Relaxed crystal structures

Bi2Mg3O6(OH)4 (Cm), relaxed in r2SCAN+rVV10:
{"group": "Cm", "cell": {"a": 5.51, "b": 15.924, "c": 5.048, "beta": 112.43}, "sites": [["Mg", "2a", 0, 0, 0], ["Mg", "4b", -0.0136, 0.2002, -0.0161], ["Bi", "4b", 0.0096, 0.3987, -0.0129], ["O", "2a", 0.402, 0, 0.1925], ["O", "4b", 0.398, 0.1991, 0.2155], ["O", "4b", 0.4112, 0.3984, 0.2134], ["O", "2a", 0.5931, 0, 0.7648], ["O", "4b", 0.5764, 0.2011, 0.767], ["O", "4b", 0.5851, 0.3981, 0.764], ["H", "4b", 0.4715, 0.1967, 0.434], ["H", "4b", 0.5196, 0.3983, 0.5449]]}

BiMg2O3(OH)3 (Cm), relaxed in r2SCAN+rVV10:
{"group": "Cm", "cell": {"a": 5.496, "b": 9.515, "c": 4.964, "beta": 111.89}, "sites": [["Bi", "2a", 0, 0, 0], ["Mg", "4b", -0.0207, 0.333, 0.0004], ["O", "2a", 0.3998, 0, 0.2316], ["O", "4b", 0.3887, 0.3351, 0.2307], ["O", "2a", 0.5786, 0, 0.7804], ["O", "4b", 0.5722, 0.3314, 0.7803], ["H", "4b", 0.4658, 0.3382, 0.4544], ["H", "2a", 0.5107, 0, 0.556]]}

SrBiO2Cl (I4mm), relaxed in r2SCAN+rVV10:
{"group": "I4mm", "cell": {"a": 3.929, "c": 12.638}, "sites": [["Bi", "2a", 0, 0, 0.334], ["Sr", "2a", 0, 0, 0.6406], ["Cl", "2a", 0, 0, 0.0216], ["O", "4b", 0, 0.5, 0.2554]]}

BiZnO2F (P4mm), relaxed in r2SCAN+rVV10:
{"group": "P4mm", "cell": {"a": 3.814, "c": 4.858}, "sites": [["Bi", "1a", 0, 0, 0], ["Zn", "1b", 0.5, 0.5, 0.6185], ["F", "1b", 0.5, 0.5, 0.2189], ["O", "2c", 0.5, 0, 0.7614]]}

CaBiO2Cl (I4mm), relaxed in r2SCAN+rVV10:
{"group": "I4mm", "cell": {"a": 3.858, "c": 12.211}, "sites": [["Bi", "2a", 0, 0, 0.338], ["Ca", "2a", 0, 0, 0.6507], ["Cl", "2a", 0, 0, 0.0248], ["O", "4b", 0, 0.5, 0.2527]]}

BiCdO2Cl (P4mm), relaxed in r2SCAN+rVV10:
{"group": "P4mm", "cell": {"a": 3.958, "c": 6.38}, "sites": [["Bi", "1a", 0, 0, 0], ["Cd", "1b", 0.5, 0.5, 0.6682], ["Cl", "1b", 0.5, 0.5, 0.2814], ["O", "2c", 0.5, 0, 0.8326]]}

CaBiO2Cl (P21/m), relaxed in r2SCAN+rVV10:
{"group": "P2_1/m", "cell": {"a": 6.295, "b": 5.51, "c": 5.639, "beta": 109.71}, "sites": [["Ca", "2e", 0.1895, 0.25, 0.0605], ["Bi", "2e", 0.821, 0.25, 0.4273], ["O", "4f", 0.0099, 0.0015, 0.2664], ["Cl", "2e", 0.5214, 0.25, 0.8001]]}
